Relaxed point defects in HfSiO4 (I41/amd)

Each is one defect in a periodic cell, named by the atoms that it adds and removes. Nearby atoms may have rearranged, and its site needn't be the most stable one. Unless it was free, the lattice is the bulk crystal's, which may come from another functional.

One O vacancy (Hf16O63Si16, charge +2), loosely relaxed in r2SCAN:
95
Lattice="6.582 -6.582 5.9715 6.582 6.582 5.9715 -6.582 -6.582 5.9715" pbc="T T T"
O -1.191 -1.591 2.601
O 1.191 -1.591 2.601
Si 0 -1.613 3.721
Hf 3.323 1.633 3.734
O 3.283 -2.871 4.14
O 3.27 -0.439 4.143
O 0 -2.846 4.78
O -0.001 -0.415 4.813
Hf -0.002 -4.909 5.226
Si 3.278 -1.655 5.225
O -2.097 -4.933 5.633
O 2.097 -4.933 5.629
O 4.522 1.631 5.637
O -4.564 -4.989 5.663
O 4.562 -4.988 5.663
O 2.08 1.626 5.65
O 2.066 -1.651 6.319
O 4.511 -1.656 6.288
Si -3.315 -4.948 6.717
Si 3.312 -4.948 6.716
Hf -0.002 -1.644 6.736
Hf 6.583 -1.609 6.654
Si 3.304 1.632 6.721
Hf 6.583 4.735 6.732
O 0 -6.135 7.112
O 6.583 -3.805 7.052
O 0 -3.702 7.129
O 6.581 0.381 7.147
O 6.581 2.791 7.125
O -3.293 -6.163 7.799
O 3.289 -6.162 7.799
O -3.297 -3.726 7.792
O 3.294 -3.727 7.792
O 3.312 0.418 7.806
O 3.311 2.852 7.799
Hf -3.286 -8.233 8.205
Hf 3.285 -8.233 8.208
Si -0.001 -4.924 8.198
Hf 3.264 -1.659 8.213
Si 6.581 1.586 8.228
O -1.216 -8.201 8.603
O 1.214 -8.202 8.602
Si 6.58 -4.226 8.57
O 5.383 -1.768 8.593
O 7.78 -1.767 8.594
O -1.21 -1.586 8.671
O 1.207 -1.585 8.671
O -1.21 -4.936 9.284
O 1.207 -4.935 9.284
O 5.34 -4.884 9.287
O 7.819 -4.883 9.29
O 5.368 1.625 9.296
O 7.794 1.626 9.297
Si -0.001 -8.189 9.67
Hf 3.254 -4.949 9.71
Si 6.581 -1.627 9.693
Hf 3.309 1.631 9.705
Hf 9.853 1.632 9.699
Si -0.001 -1.586 9.764
O 3.298 -9.453 10.111
O 3.311 -7.02 10.114
O 3.269 -2.877 10.113
O 9.895 -2.876 10.114
O 3.314 -0.443 10.114
O 9.85 -0.443 10.115
O -0.002 -9.408 10.746
O 6.581 -2.943 10.652
O -0.001 -6.997 10.771
O -0.002 -2.857 10.791
O 6.582 -0.44 10.772
O -0.002 -0.406 10.94
Hf 0 -11.433 11.068
Si 3.303 -8.237 11.196
Hf 0 -4.951 11.164
Si 3.29 -1.661 11.193
Si 9.874 -1.661 11.194
Hf 6.58 -4.991 11.28
O 2.057 -4.951 11.61
O 4.501 -4.956 11.622
O 2.07 -8.237 12.258
O 4.515 -8.234 12.289
O 2.067 -1.657 12.275
O 4.517 -1.673 12.262
O 8.646 -1.674 12.262
O 11.097 -1.655 12.277
Si 3.276 -4.951 12.692
Hf 6.58 -1.616 12.694
O 6.582 -6.146 13.113
O 6.582 -3.704 13.079
O 3.269 -6.165 13.776
O 3.27 -3.729 13.769
Hf 3.316 -8.24 14.181
Si 6.581 -4.913 14.16
O 5.369 -4.916 15.246
O 7.793 -4.916 15.245

One O vacancy (Hf16O63Si16, charge +1, atomic moments summing to 0.5 μB), loosely relaxed in r2SCAN:
95
Lattice="6.582 -6.582 5.9715 6.582 6.582 5.9715 -6.582 -6.582 5.9715" pbc="T T T"
O -1.199 -1.605 2.622
O 1.198 -1.606 2.622
Si -0.001 -1.626 3.734
Hf 3.303 1.644 3.733
O 3.287 -2.866 4.146
O 3.285 -0.433 4.148
O -0.001 -2.856 4.793
O -0.001 -0.422 4.818
Hf -0.002 -4.928 5.23
Si 3.287 -1.65 5.229
O -2.091 -4.926 5.633
O 2.09 -4.926 5.631
O 4.515 1.645 5.638
O 2.077 1.652 5.637
O -4.547 -4.975 5.658
O 4.543 -4.975 5.656
O 4.512 -1.657 6.3
O 2.072 -1.647 6.317
Si -3.305 -4.937 6.718
Si 3.302 -4.938 6.717
Hf -0.001 -1.63 6.736
Hf 6.583 -1.643 6.717
Si 3.295 1.647 6.716
Hf 6.583 4.796 6.731
O -0.001 -6.136 7.118
O 6.581 -3.821 7.077
O -0.001 -3.699 7.136
O 6.581 0.407 7.127
O 6.581 2.822 7.131
O -3.293 -6.154 7.798
O 3.291 -6.153 7.798
O -3.294 -3.72 7.798
O 3.293 -3.722 7.797
O 3.296 0.431 7.798
O 3.305 2.864 7.797
Hf -3.279 -8.225 8.21
Hf 3.277 -8.225 8.212
Si -0.001 -4.923 8.203
Si 6.581 -4.945 8.237
Hf 3.285 -1.647 8.216
Si 6.581 1.604 8.22
O -1.216 -8.207 8.614
O 1.214 -8.207 8.614
O 5.371 -1.667 8.609
O 7.792 -1.667 8.61
O -1.214 -1.59 8.666
O 1.211 -1.59 8.665
O -1.214 -4.935 9.287
O 1.212 -4.935 9.286
O 5.355 -4.947 9.29
O 7.807 -4.947 9.29
O 5.365 1.635 9.29
O 7.797 1.635 9.291
Si -0.001 -8.195 9.686
Hf 3.276 -4.937 9.708
Si 6.581 -1.65 9.698
Hf 3.3 1.641 9.7
Hf 9.861 1.641 9.696
Si -0.001 -1.595 9.753
O 3.294 -9.448 10.117
O 3.296 -7.014 10.119
O 3.282 -2.862 10.117
O 9.882 -2.861 10.117
O 3.298 -0.427 10.119
O 9.865 -0.428 10.119
O -0.002 -9.416 10.763
O -0.002 -7 10.782
O -0.002 -2.853 10.794
O 6.581 -2.867 10.773
O 6.581 -0.428 10.773
O -0.002 -0.404 10.908
Hf 0 -11.439 11.091
Si 3.294 -8.231 11.2
Hf 0.001 -4.952 11.174
Hf 6.58 -4.932 11.21
Si 3.286 -1.645 11.197
Si 9.877 -1.645 11.198
O 2.065 -4.937 11.611
O 4.504 -4.931 11.61
O 2.068 -8.239 12.27
O 4.509 -8.229 12.287
O 2.062 -1.643 12.278
O 4.501 -1.647 12.276
O 8.661 -1.647 12.277
O 11.101 -1.642 12.279
Si 3.285 -4.935 12.688
Hf 6.58 -1.633 12.671
O 6.582 -6.138 13.095
O 6.582 -3.702 13.093
O 3.283 -6.152 13.769
O 3.276 -3.717 13.768
Hf 3.294 -8.228 14.184
Si 6.581 -4.919 14.158
O 5.368 -4.921 15.247
O 7.794 -4.921 15.246

One Hf vacancy (Hf15O64Si16, charge -4), loosely relaxed in r2SCAN:
95
Lattice="6.582 -6.582 5.9715 6.582 6.582 5.9715 -6.582 -6.582 5.9715" pbc="T T T"
O -1.231 -1.647 2.677
O 1.233 -1.646 2.677
Si 0.001 -1.647 3.732
Hf 3.306 1.659 3.733
O 3.29 -2.862 4.127
O 3.29 -0.43 4.127
O 0.001 -2.879 4.787
O 0.001 -0.415 4.787
Hf 0.001 -4.945 5.225
Si 3.272 -1.645 5.23
O -4.488 -4.941 5.628
O 4.489 -4.941 5.628
O 4.49 1.649 5.628
O -2.067 -4.928 5.652
O 2.069 -4.929 5.652
O 2.069 1.636 5.653
O 1.98 -1.645 6.22
O 4.395 -1.645 6.347
Si -3.293 -4.935 6.718
Si 3.294 -4.935 6.718
Hf 0.002 -1.646 6.743
Si 3.294 1.642 6.718
Hf 6.583 4.936 6.693
O 0 -6.149 7.148
O 6.584 -3.835 7.089
O 0.001 -3.73 7.115
O 6.582 0.542 7.087
O 6.584 -6.25 7.217
O 6.583 2.957 7.216
O -3.299 -6.16 7.783
O 3.3 -6.161 7.783
O -3.288 -3.74 7.808
O 3.288 -3.74 7.809
O 3.289 0.447 7.808
O 3.301 2.868 7.784
Hf 3.41 -1.646 8.144
Hf -3.283 -8.228 8.211
Hf 3.284 -8.229 8.21
Si 6.583 -4.958 8.206
Si 0.001 -4.926 8.223
Si 6.583 1.664 8.205
O -1.219 -8.229 8.582
O 1.221 -8.227 8.582
O -1.223 -1.646 8.619
O 1.225 -1.646 8.62
O 5.242 -1.646 8.861
O 7.923 -1.646 8.862
O -1.245 -4.892 9.25
O 1.246 -4.893 9.251
O 5.367 -4.94 9.309
O 7.799 -4.94 9.309
O 5.367 1.647 9.308
O 7.799 1.646 9.308
Si 0.001 -8.228 9.708
Hf 3.277 -4.923 9.703
Si 0.001 -1.646 9.704
Si 6.583 -1.647 9.698
Hf 3.277 1.631 9.703
Hf 9.888 1.631 9.704
O 3.294 -9.444 10.099
O 3.296 -7.012 10.099
O 3.247 -2.891 10.157
O 9.919 -2.892 10.156
O 3.247 -0.401 10.157
O 9.919 -0.401 10.156
O 0.002 -9.568 10.546
O 0 -6.888 10.545
O 0.001 -2.871 10.788
O 6.581 -2.866 10.825
O 0.001 -0.422 10.788
O 6.582 -0.427 10.825
Si 3.313 -8.228 11.202
Hf 6.584 -4.93 11.198
Si 3.28 -1.646 11.184
Si 9.885 -1.646 11.184
Hf 0 -11.401 11.262
Hf 0 -5.056 11.262
O 2.094 -4.934 11.599
O 4.515 -4.945 11.624
O 4.606 -8.229 12.19
O 2.19 -8.227 12.319
O 2.085 -1.646 12.292
O 4.504 -1.646 12.26
O 8.662 -1.646 12.259
O 11.081 -1.646 12.292
Si 3.289 -4.94 12.689
Hf 6.583 -1.646 12.69
O 6.583 -6.144 13.087
O 6.583 -3.725 13.12
O 3.296 -6.134 13.78
O 3.283 -3.714 13.755
Hf 3.174 -8.228 14.117
Si 6.583 -4.948 14.195
O 5.338 -4.982 15.222
O 7.828 -4.983 15.223

One Hf vacancy (Hf15O64Si16, charge -3, atomic moments summing to 0.9 μB), loosely relaxed in r2SCAN:
95
Lattice="6.582 -6.582 5.9715 6.582 6.582 5.9715 -6.582 -6.582 5.9715" pbc="T T T"
O -1.229 -1.648 2.673
O 1.23 -1.647 2.673
Si 0.001 -1.647 3.732
Hf 3.297 1.651 3.73
O 3.294 -2.861 4.136
O 3.294 -0.431 4.136
O 0.001 -2.876 4.791
O 0 -0.417 4.792
Hf 0 -4.94 5.221
Si 3.281 -1.646 5.238
O -4.488 -4.953 5.629
O 4.49 -4.953 5.628
O -2.065 -4.932 5.649
O 2.068 -4.933 5.648
O 2.068 1.64 5.648
O 4.49 1.66 5.629
O 1.991 -1.646 6.237
O 4.409 -1.645 6.358
Si -3.29 -4.938 6.718
Si 3.291 -4.938 6.718
Hf 0.001 -1.645 6.731
Si 3.291 1.646 6.718
Hf 6.584 4.937 6.703
O 0.001 -6.151 7.147
O 6.584 -3.82 7.081
O 0.001 -3.728 7.122
O 6.583 0.525 7.08
O 6.583 -6.24 7.201
O 6.582 2.947 7.2
O -3.294 -6.162 7.787
O 3.296 -6.161 7.787
O -3.275 -3.738 7.806
O 3.277 -3.74 7.807
O 3.277 0.447 7.807
O 3.297 2.869 7.787
Hf 3.372 -1.646 8.138
Hf -3.288 -8.228 8.213
Hf 3.289 -8.228 8.215
Si 0.001 -4.929 8.222
Si 6.584 -4.95 8.199
Si 6.583 1.656 8.198
O -1.22 -8.228 8.587
O 1.222 -8.227 8.587
O -1.223 -1.647 8.62
O 1.225 -1.646 8.62
O 5.249 -1.647 8.852
O 7.918 -1.646 8.854
O -1.236 -4.898 9.266
O 1.237 -4.898 9.265
O 5.368 -4.936 9.3
O 7.798 -4.936 9.301
O 5.367 1.642 9.3
O 7.798 1.642 9.3
Si 0.001 -8.228 9.699
Hf 3.286 -4.931 9.705
Si 0.001 -1.646 9.703
Si 6.583 -1.647 9.71
Hf 3.284 1.638 9.705
Hf 9.881 1.64 9.702
O 3.29 -9.444 10.107
O 3.291 -7.013 10.107
O 3.257 -2.882 10.141
O 9.911 -2.882 10.141
O 3.257 -0.41 10.141
O 9.911 -0.41 10.141
O 0.001 -9.563 10.555
O 0 -6.892 10.554
O 0 -2.869 10.785
O 6.583 -2.867 10.819
O 0 -0.424 10.785
O 6.583 -0.426 10.82
Si 3.303 -8.228 11.209
Hf 6.582 -4.935 11.193
Si 3.284 -1.646 11.184
Si 9.882 -1.646 11.185
Hf 0.002 -11.439 11.271
Hf 0.003 -5.017 11.269
O 2.093 -4.922 11.601
O 4.516 -4.942 11.621
O 4.593 -8.229 12.208
O 2.174 -8.226 12.328
O 2.083 -1.646 12.284
O 4.506 -1.646 12.26
O 8.66 -1.646 12.26
O 11.083 -1.647 12.285
Si 3.293 -4.936 12.69
Hf 6.582 -1.647 12.691
O 6.583 -6.146 13.093
O 6.584 -3.724 13.118
O 3.307 -6.136 13.778
O 3.287 -3.713 13.758
Hf 3.213 -8.228 14.109
Si 6.583 -4.945 14.194
O 5.347 -4.974 15.238
O 7.819 -4.975 15.237

One Si vacancy (Hf16O64Si15, charge -4), loosely relaxed in r2SCAN:
95
Lattice="6.582 -6.582 5.9715 6.582 6.582 5.9715 -6.582 -6.582 5.9715" pbc="T T T"
O -1.227 -1.669 2.653
O 1.226 -1.67 2.654
Si 0 -1.631 3.719
Hf 3.178 1.675 3.728
O 3.268 -2.856 4.149
O 3.226 -0.413 4.128
O -0.001 -2.829 4.817
O 0 -0.392 4.77
Hf -0.001 -5.03 5.242
Si 3.259 -1.623 5.207
O -4.478 -4.925 5.632
O 4.477 -4.925 5.632
O 4.516 1.633 5.645
O -2.077 -4.951 5.653
O 2.076 -4.951 5.652
O 2.09 1.585 5.691
O 4.492 -1.586 6.25
O 2.065 -1.634 6.296
Si -3.288 -4.941 6.728
Si 3.286 -4.94 6.727
Hf -0.001 -1.654 6.72
Hf 6.584 -1.672 6.69
Si 3.322 1.623 6.735
Hf 6.583 5.031 6.699
O 6.581 -6.245 7.04
O 0 -3.721 7.149
O 6.581 2.829 7.124
O -0.001 -6.169 7.214
O 6.579 -3.652 7.183
O 6.581 0.392 7.171
O -3.325 -6.15 7.806
O 3.324 -6.149 7.806
O -3.24 -3.72 7.781
O 3.24 -3.72 7.782
O 3.357 0.413 7.815
O 3.314 2.856 7.793
Hf -3.282 -8.229 8.204
Hf 3.28 -8.229 8.206
Si -0.001 -4.926 8.244
Hf 3.4 -1.676 8.21
Si 6.582 1.631 8.222
O 5.367 -2.028 8.522
O 7.797 -2.025 8.522
O -1.232 -1.675 8.607
O 1.231 -1.675 8.607
O -1.258 -8.241 8.661
O 1.257 -8.24 8.66
Si 6.584 -3.291 8.956
O -1.232 -4.908 9.307
O 1.23 -4.908 9.306
O 5.354 1.669 9.287
O 7.808 1.668 9.288
O 5.367 -4.553 9.391
O 7.796 -4.557 9.392
Si -0.001 -8.241 9.681
Hf 3.401 -4.907 9.705
Si -0.001 -1.656 9.668
Hf 3.28 1.647 9.711
Hf 9.882 1.647 9.707
O 3.314 -9.439 10.12
O 3.358 -6.994 10.098
O 3.24 -2.863 10.131
O 9.924 -2.863 10.132
O 3.326 -0.433 10.106
O 9.839 -0.433 10.106
O -0.001 -6.992 10.745
O 6.581 -2.93 10.728
O -0.001 -0.414 10.699
O -0.002 -9.443 10.793
O -0.001 -2.861 10.764
O 6.581 -0.337 10.874
Si 3.323 -8.205 11.177
Hf 0.002 -4.928 11.193
Hf 6.581 -4.911 11.223
Si 3.286 -1.642 11.185
Si 9.877 -1.642 11.185
Hf 0.001 -11.565 11.512
O 2.065 -4.949 11.618
O 4.492 -4.996 11.665
O 2.089 -8.168 12.219
O 4.516 -8.216 12.267
O 4.477 -1.657 12.28
O 8.687 -1.658 12.281
O 2.076 -1.632 12.26
O 11.087 -1.632 12.261
Hf 6.581 -1.601 12.374
Si 3.259 -4.959 12.707
O 6.582 -6.172 13.139
O 6.583 -3.723 13.091
O 3.224 -6.17 13.786
O 3.268 -3.725 13.764
Hf 3.178 -8.258 14.179
Si 6.581 -4.924 14.203
O 5.324 -4.924 15.224
O 7.839 -4.924 15.223

One Si vacancy (Hf16O64Si15, charge -3, atomic moments summing to 0.9 μB), loosely relaxed in r2SCAN:
95
Lattice="6.582 -6.582 5.9715 6.582 6.582 5.9715 -6.582 -6.582 5.9715" pbc="T T T"
O -1.228 -1.664 2.649
O 1.227 -1.665 2.65
Si 0 -1.636 3.714
Hf 3.222 1.67 3.733
O 3.272 -2.854 4.147
O 3.235 -0.411 4.13
O -0.001 -2.83 4.816
O 0 -0.396 4.768
Hf -0.001 -5.037 5.24
Si 3.264 -1.624 5.207
O -4.487 -4.911 5.639
O 4.487 -4.911 5.639
O 4.512 1.632 5.643
O -2.081 -4.954 5.655
O 2.081 -4.955 5.653
O 2.09 1.589 5.68
O 2.069 -1.632 6.298
O 4.491 -1.588 6.26
Si -3.291 -4.939 6.729
Si 3.29 -4.939 6.729
Hf -0.001 -1.662 6.707
Hf 6.582 -1.64 6.677
Si 3.316 1.623 6.734
Hf 6.583 5.038 6.701
O 6.582 -6.232 7.014
O 0 -3.719 7.148
O 6.581 2.83 7.126
O -0.001 -6.165 7.23
O 6.582 -3.64 7.209
O 6.581 0.395 7.174
O -3.325 -6.146 7.813
O 3.324 -6.146 7.813
O -3.241 -3.718 7.787
O 3.239 -3.719 7.787
O 3.347 0.411 7.812
O 3.31 2.853 7.795
Hf -3.287 -8.232 8.202
Hf 3.285 -8.232 8.203
Si -0.001 -4.916 8.247
Hf 3.358 -1.672 8.207
Si 6.582 1.635 8.227
O 5.375 -2.04 8.518
O 7.786 -2.041 8.518
O -1.229 -1.681 8.601
O 1.229 -1.68 8.601
O -1.252 -8.239 8.652
O 1.251 -8.239 8.651
Si 6.579 -3.29 8.956
O -1.229 -4.903 9.312
O 1.228 -4.903 9.312
O 5.354 1.663 9.291
O 7.809 1.663 9.292
O 5.375 -4.541 9.395
O 7.786 -4.541 9.395
Si -0.001 -8.244 9.682
Hf 3.359 -4.911 9.708
Si 0 -1.667 9.665
Hf 3.284 1.65 9.713
Hf 9.878 1.65 9.709
O 3.31 -9.436 10.118
O 3.347 -6.993 10.101
O 3.24 -2.864 10.126
O 9.923 -2.864 10.126
O 3.326 -0.436 10.099
O 9.839 -0.437 10.099
O -0.001 -6.993 10.746
O 6.583 -2.942 10.704
O -0.001 -0.418 10.683
O -0.002 -9.439 10.804
O -0.001 -2.863 10.765
O 6.582 -0.351 10.9
Si 3.317 -8.206 11.178
Hf 0.002 -4.92 11.206
Hf 6.58 -4.943 11.236
Si 3.29 -1.643 11.183
Si 9.873 -1.643 11.184
Hf 0.001 -11.596 11.446
O 2.069 -4.95 11.616
O 4.492 -4.993 11.654
O 2.089 -8.171 12.231
O 4.513 -8.215 12.269
O 4.487 -1.671 12.273
O 8.677 -1.672 12.274
O 2.081 -1.628 12.259
O 11.083 -1.628 12.259
Hf 6.581 -1.57 12.438
Si 3.264 -4.959 12.706
O 6.582 -6.172 13.138
O 6.582 -3.726 13.08
O 3.234 -6.172 13.784
O 3.271 -3.728 13.766
Hf 3.223 -8.254 14.175
Si 6.581 -4.921 14.202
O 5.331 -4.925 15.233
O 7.833 -4.925 15.233

One interstitial O atom (Hf16O65Si16, charge -2), loosely relaxed in r2SCAN:
97
Lattice="6.582 -6.582 5.9715 6.582 6.582 5.9715 -6.582 -6.582 5.9715" pbc="T T T"
O 0.711 -0.238 2.501
O 1.296 -2.351 2.692
O -1.223 -1.715 2.678
Si 0.162 -1.539 3.617
Hf 3.258 1.665 3.72
O 3.375 -2.852 4.136
O 3.227 -0.437 4.138
O -0.004 -2.794 4.817
O 0.072 -0.436 4.873
Hf -0.009 -4.862 5.188
Si 3.323 -1.652 5.22
O 4.413 -4.795 5.529
O -4.518 -4.99 5.641
O -2.085 -4.924 5.617
O 2.034 -4.92 5.639
O 4.492 1.612 5.609
O 2.078 1.659 5.655
O 2.118 -1.68 6.307
O 4.538 -1.635 6.299
Si -3.292 -4.933 6.709
Si 3.282 -4.92 6.686
Hf 6.609 -1.733 6.74
Hf 0.012 -1.64 6.658
Si 3.303 1.64 6.713
O 6.069 -6.048 6.829
Hf 6.589 5.045 6.813
O 6.499 2.815 7.046
O -0.015 -6.145 7.117
O -0.01 -3.715 7.123
O 6.586 0.389 7.135
O 6.682 -3.817 7.155
O 3.295 -6.155 7.749
O -3.258 -6.131 7.805
O -3.272 -3.699 7.767
O 3.317 -3.729 7.799
O 3.307 0.421 7.789
O 3.297 2.854 7.792
Hf -3.378 -8.239 8.218
Hf 3.33 -8.235 8.199
Si 6.644 -5.213 8.198
Si 0.003 -4.935 8.2
Hf 3.297 -1.654 8.2
Si 6.575 1.646 8.175
O -1.229 -8.22 8.621
O 1.218 -8.227 8.611
O 1.24 -1.662 8.591
O 5.377 -1.678 8.618
O -1.205 -1.641 8.604
O 7.818 -1.641 8.644
O 1.24 -4.953 9.256
O 5.396 -5.02 9.294
O -1.212 -4.933 9.281
O 7.814 -4.694 9.34
O 7.789 1.593 9.267
O 5.359 1.668 9.27
Si -0.003 -8.218 9.692
Hf 3.332 -4.948 9.683
Si 0.024 -1.665 9.679
Si 6.587 -1.635 9.707
Hf 3.283 1.644 9.699
Hf 9.857 1.676 9.673
O 3.263 -9.455 10.122
O 3.29 -7.02 10.095
O 3.284 -2.867 10.127
O 9.909 -2.844 10.103
O 3.301 -0.436 10.1
O 9.898 -0.409 10.123
O 0.028 -2.891 10.728
O 0.055 -0.433 10.72
O 0.003 -9.434 10.78
O 0.011 -7.009 10.772
O 6.543 -2.822 10.813
O 6.563 -0.402 10.768
Hf -0.062 -11.515 11.176
Si 3.293 -8.228 11.184
Hf 0.002 -4.929 11.19
Hf 6.6 -4.919 11.16
Si 3.282 -1.638 11.196
Si 9.888 -1.637 11.192
O 4.521 -4.957 11.586
O 2.09 -4.944 11.598
O 2.081 -8.225 12.269
O 4.502 -8.21 12.265
O 11.092 -1.684 12.275
O 2.062 -1.594 12.279
O 4.488 -1.633 12.278
O 8.656 -1.645 12.254
Si 3.312 -4.947 12.668
Hf 6.563 -1.627 12.685
O 6.597 -6.148 13.097
O 6.579 -3.707 13.094
O 3.37 -3.733 13.738
O 3.295 -6.16 13.751
Hf 3.312 -8.223 14.176
Si 6.591 -4.93 14.163
O 5.37 -4.943 15.234
O 7.815 -4.919 15.229

One interstitial O atom (Hf16O65Si16, charge -1, atomic moments summing to 0.9 μB), loosely relaxed in r2SCAN:
97
Lattice="6.582 -6.582 5.9715 6.582 6.582 5.9715 -6.582 -6.582 5.9715" pbc="T T T"
O 0.925 0.159 1.678
O 1.267 -1.969 2.732
O -1.18 -1.62 2.664
Si 0.039 -1.709 3.746
Hf 3.272 1.652 3.734
O 3.329 -2.849 4.121
O 3.259 -0.427 4.146
O 0.09 -0.46 4.791
O -0.071 -2.888 4.861
Hf -0.023 -4.952 5.225
Si 3.304 -1.652 5.216
O 4.4 -4.767 5.524
O -4.511 -4.959 5.618
O -2.087 -4.947 5.629
O 2.025 -4.938 5.641
O 4.51 1.632 5.637
O 2.086 1.645 5.661
O 2.092 -1.691 6.302
O 4.523 -1.645 6.295
Si -3.303 -4.952 6.715
Si 3.27 -4.926 6.69
Hf 0.012 -1.656 6.719
Hf 6.604 -1.687 6.724
Si 3.306 1.635 6.727
Hf 6.6 5.027 6.761
O 5.76 -6.021 6.895
O -0.012 -6.161 7.137
O 6.668 -3.779 7.119
O -0.009 -3.727 7.15
O 6.591 0.414 7.132
O 6.55 2.859 7.109
O -3.18 -6.151 7.811
O 3.247 -6.161 7.757
O -3.296 -3.72 7.78
O 3.314 -3.736 7.799
O 3.303 0.41 7.797
O 3.298 2.848 7.809
Hf -3.304 -8.243 8.205
Hf 3.308 -8.237 8.201
Si 6.627 -5.08 8.165
Si 0.002 -4.946 8.223
Hf 3.308 -1.662 8.207
Si 6.573 1.649 8.195
O -1.211 -8.234 8.624
O 1.228 -8.234 8.62
O 1.237 -1.663 8.615
O 5.385 -1.674 8.61
O -1.199 -1.628 8.633
O 7.817 -1.646 8.634
O 5.409 -5.014 9.296
O -1.204 -4.927 9.311
O 1.234 -4.949 9.284
O 5.357 1.635 9.28
O 7.785 1.645 9.283
O 7.794 -4.766 9.367
Si 0.009 -8.22 9.699
Hf 3.328 -4.957 9.685
Si 6.591 -1.658 9.702
Si 0.029 -1.649 9.707
Hf 3.282 1.63 9.713
Hf 9.848 1.665 9.675
O 3.309 -9.451 10.115
O 3.301 -7.024 10.102
O 3.327 -2.885 10.104
O 9.895 -2.854 10.101
O 3.296 -0.457 10.116
O 9.896 -0.421 10.136
O 0.004 -9.438 10.777
O 0.013 -7.011 10.781
O 0.016 -2.863 10.774
O 6.556 -2.848 10.804
O 0.071 -0.426 10.78
O 6.58 -0.432 10.772
Hf -0.064 -11.504 11.174
Si 3.304 -8.233 11.191
Hf 0.01 -4.922 11.206
Hf 6.605 -4.937 11.155
Si 3.304 -1.677 11.195
Si 9.885 -1.655 11.198
O 4.522 -4.967 11.598
O 2.091 -4.944 11.602
O 2.086 -8.232 12.267
O 4.517 -8.214 12.276
O 2.101 -1.729 12.278
O 4.52 -1.651 12.272
O 8.655 -1.66 12.264
O 11.085 -1.721 12.284
Si 3.308 -4.955 12.677
Hf 6.58 -1.656 12.687
O 6.597 -6.168 13.089
O 6.581 -3.727 13.097
O 3.287 -6.17 13.761
O 3.34 -3.742 13.758
Hf 3.305 -8.235 14.181
Si 6.591 -4.95 14.163
O 5.372 -4.961 15.243
O 7.807 -4.939 15.237

One interstitial Hf atom (Hf17O64Si16, charge +4), loosely relaxed in r2SCAN:
97
Lattice="6.582 -6.582 5.9715 6.582 6.582 5.9715 -6.582 -6.582 5.9715" pbc="T T T"
O 1.272 -1.818 2.595
O -1.143 -1.999 2.688
Si 0.161 -1.852 3.742
Hf 3.342 1.649 3.733
O 3.279 -0.442 4.126
O 3.303 -2.88 4.151
O -0.171 -0.346 4.34
O 0.13 -2.872 4.939
Hf 0.009 -4.984 5.236
Si 3.293 -1.651 5.218
O -4.512 -4.991 5.632
O 2.08 -4.956 5.627
O -2.069 -4.923 5.638
O 2.072 1.566 5.633
O 4.512 1.589 5.636
O 4.558 -4.915 5.695
O 4.514 -1.67 6.296
O 2.06 -1.593 6.288
Hf 6.707 4.755 6.629
Si -3.288 -4.931 6.718
Si 3.278 -4.857 6.686
Hf 6.608 -1.614 6.679
Si 3.291 1.519 6.685
Hf 0.027 -1.727 6.829
O 6.733 -3.675 7
O 0.01 -6.182 7.118
O 6.584 0.399 7.135
O 6.592 2.786 7.083
O 0.009 -3.755 7.183
O 6.575 -6.158 7.371
O -3.31 -6.144 7.803
O 3.312 -6.101 7.816
O -3.287 -3.702 7.788
O 3.198 -3.696 7.813
O 3.329 0.373 7.806
O 3.264 2.738 7.767
Hf 3.018 -8.547 8.147
Hf -3.252 -8.227 8.214
Si -0.025 -4.989 8.214
Si 6.793 -4.695 8.188
Hf 3.33 -1.629 8.186
Si 6.592 1.605 8.218
O -1.235 -8.229 8.595
O 1.15 -8.208 8.609
Hf 5.061 -6.635 8.641
O 5.396 -1.692 8.6
O 7.835 -1.676 8.619
O -1.191 -1.633 8.637
O 1.236 -1.636 8.654
O 5.411 -4.728 9.172
O -1.217 -4.984 9.301
O 1.181 -4.998 9.314
O 7.867 -4.753 9.342
O 7.811 1.647 9.283
O 5.378 1.661 9.297
Si -0.066 -8.236 9.696
Si 0.014 -1.635 9.724
Si 6.607 -1.649 9.683
Hf 3.313 1.59 9.729
Hf 9.882 1.646 9.679
Hf 3.1 -4.729 9.789
O 3.5 -7.039 10.016
O 3.204 -9.463 10.096
O 3.286 -2.8 10.127
O 3.346 -0.414 10.105
O 9.903 -0.415 10.138
O 10 -2.857 10.176
O -0.006 -9.465 10.723
O -0.02 -7.032 10.776
O 0.02 -2.893 10.772
O 6.567 -2.852 10.792
O 6.596 -0.44 10.768
O 0.005 -0.461 10.858
Hf 0.021 -11.497 11.097
Si 3.348 -8.247 11.183
Hf -0.038 -5 11.206
Hf 6.625 -4.87 11.224
Si 3.326 -1.586 11.201
Si 9.933 -1.617 11.221
O 4.499 -4.928 11.536
O 2.074 -4.931 11.618
O 4.575 -8.26 12.238
O 2.113 -8.141 12.219
O 8.659 -1.72 12.259
O 2.104 -1.621 12.256
O 4.522 -1.627 12.273
O 11.092 -1.525 12.428
Hf 6.538 -1.647 12.649
Si 3.328 -4.946 12.686
O 6.573 -6.18 13.002
O 6.605 -3.742 13.091
O 3.336 -3.723 13.749
O 3.327 -6.162 13.757
Si 6.589 -4.995 14.139
Hf 3.312 -8.222 14.189
O 5.389 -4.991 15.242
O 7.81 -4.998 15.222
